Crystal record: Hg3SbI3 (Pm)

Hg3SbI3 was built from Hg3AsI3 (Pm; itself a constructed crystal) by replacing As by Sb.

Method
We optimised the atoms and lattice with plane-wave r2SCAN in VASP, keeping the symmetry. We then ran the hybrid HSE06 (VASP) on the result. For comparison we relaxed it with PBEsol (VASP) and the machine-learned potential PET-OMAD-S.

Computing times, on virtual CPUs of a shared Intel Xeon server
Method | k-points | One run
r2SCAN (VASP) | 3×5×3 | 3.4 min on 1 CPU
PBEsol (VASP) | 3×5×3 | 81 s on 1 CPU
mBJ (VASP) | 3×5×3 | 2.4 min on 1 CPU
TASK (VASP) | 3×5×3 | 2.6 min on 1 CPU
HSE06 (VASP) | 2×4×2 | 3.3 min on 6 CPUs
HSE12 (VASP) | 2×4×2 | 3.7 min on 6 CPUs
PET-OMAD-S | n/a | under 1 s on 1 CPU
One run is the wall time to compute the 7-atom cell from scratch, at fixed geometry with those k-points, plus any analysis of its bands, orbitals and charges, which differs between methods. Semilocal runs correct the energies, forces and stresses of HSE06 (VASP) and HSE12 (VASP) for a coarse k-mesh, and a single run's time leaves them out.

Spin-orbit coupling is left out of the properties listed below, though the crystal holds Hg, I and Sb. The formation energy's elemental references include the I2 molecule. The HSE06 k-mesh is coarse, which can put its gap about 0.1 eV off.

Structure
data_Hg3SbI3
_symmetry_space_group_name_H-M 'Pm'
_symmetry_Int_Tables_number 6
_cell_length_a 7.504
_cell_length_b 4.948
_cell_length_c 7.599
_cell_angle_alpha 90
_cell_angle_beta 100.66
_cell_angle_gamma 90
loop_
_atom_site_label
_atom_site_fract_x
_atom_site_fract_y
_atom_site_fract_z
Sb1 0.6772 0 0.803
I1 0.1825 0 0.3993
I2 0.159 0.5 0.8771
I3 0.6809 0.5 0.2885
Hg1 0.9745 0 0.0592
Hg2 0.8416 0 0.5163
Hg3 0.5362 0.5 0.8521

Stability
At 0 K, r2SCAN finds almost no stiffness against one strain.

Properties
Property | r2SCAN | HSE06 | PBEsol | PET-OMAD-S
Band gap (eV) | 0.56 | 0.97 | 0.25 | n/a
Formation energy (eV/atom) | −0.356 | n/a | −0.316 | −0.297
Volume per atom (Å³) | 39.61 | n/a | 37.71 | 39.74
Bulk modulus (GPa) | n/a | n/a | n/a | 15
Harmonic-mean electron mass (m_e) | 0.081 | 0.107 | n/a | n/a
Harmonic-mean hole mass (m_e) | 0.10 | 0.14 | n/a | n/a

In r2SCAN the gap is direct; the valence edge is mainly Sb p and I p; the conduction edge is mainly Hg s and Sb s.